Relaxed crystal structures

Ba7SrTi8O24 (I4mm), relaxed in HSE06:
{"group": "I4mm", "cell": {"a": 7.887, "c": 16.43}, "sites": [["Ba", "2a", 0, 0, 0], ["Ba", "2a", 0, 0, 0.2482], ["Ba", "2a", 0, 0, 0.498], ["Ba", "4b", 0, 0.5, 0.2486], ["Ba", "4b", 0, 0.5, 0.4989], ["Sr", "2a", 0, 0, 0.754], ["Ti", "8c", 0.2481, 0.2481, 0.6293], ["Ti", "8c", 0.2491, 0.2491, 0.8774], ["O", "8c", 0.2454, 0.2454, 0.7386], ["O", "8c", 0.2494, 0.2494, 0.9872], ["O", "8d", 0.2469, 0, 0.866], ["O", "8d", 0.2485, 0, 0.6176], ["O", "8d", 0.2509, 0, 0.1191], ["O", "8d", 0.2509, 0, 0.3668]]}

K2Ti4O9 (C2/m), relaxed in HSE06:
{"group": "C2/m", "cell": {"a": 18.555, "b": 3.765, "c": 12.004, "beta": 107.01}, "sites": [["K", "4i", 0.0205, 0, 0.3333], ["K", "4i", 0.0839, 0, 0.0837], ["Ti", "4i", 0.2538, 0, 0.8339], ["Ti", "4i", 0.2966, 0, 0.6042], ["Ti", "4i", 0.338, 0, 0.3767], ["Ti", "4i", 0.3769, 0, 0.1393], ["O", "4i", 0.1517, 0, 0.856], ["O", "4i", 0.1923, 0, 0.6406], ["O", "4i", 0.2305, 0, 0.4217], ["O", "4i", 0.268, 0, 0.2009], ["O", "4i", 0.317, 0, 0.9727], ["O", "4i", 0.337, 0, 0.7576], ["O", "4i", 0.3765, 0, 0.5398], ["O", "4i", 0.4146, 0, 0.3195], ["O", "4i", 0.4646, 0, 0.1218]]}

LiNdTi2O6 (Pmc21), relaxed in HSE06:
{"group": "Pmc2_1", "cell": {"a": 7.598, "b": 5.312, "c": 5.533}, "sites": [["Li", "2a", 0, 0.2095, 0], ["Nd", "2b", 0.5, 0.2351, 0.0803], ["Ti", "4c", 0.2335, 0.2622, 0.6024], ["O", "2a", 0, 0.1548, 0.6337], ["O", "2b", 0.5, 0.3255, 0.6501], ["O", "4c", 0.2144, 0.4454, 0.9357], ["O", "4c", 0.2976, 0.0398, 0.358]]}

CaTiO3 (I4/mcm), relaxed in HSE06:
{"group": "I4/mcm", "cell": {"a": 5.357, "c": 7.746}, "sites": [["Ca", "4b", 0, 0.5, 0.25], ["Ti", "4c", 0, 0, 0], ["O", "4a", 0, 0, 0.25], ["O", "8h", 0.1938, 0.6938, 0]]}

CdTiO3 (R-3), relaxed in HSE06:
{"group": "R-3", "cell": {"a": 5.233, "c": 14.9}, "sites": [["Cd", "6c", 0, 0, 0.1361], ["Ti", "6c", 0, 0, 0.3496], ["O", "18f", 0.0107, 0.3896, 0.9265]]}

Ho2MgTiO6 (P21/c), relaxed in HSE06:
{"group": "P2_1/c", "cell": {"a": 5.256, "b": 5.559, "c": 9.216, "beta": 124.39}, "sites": [["Ho", "4e", 0.2288, 0.067, 0.7479], ["Mg", "2a", 0, 0, 0], ["Ti", "2d", 0.5, 0, 0.5], ["O", "4e", 0.145, 0.188, 0.4437], ["O", "4e", 0.2516, 0.7049, 0.4366], ["O", "4e", 0.3736, 0.0442, 0.2578]]}
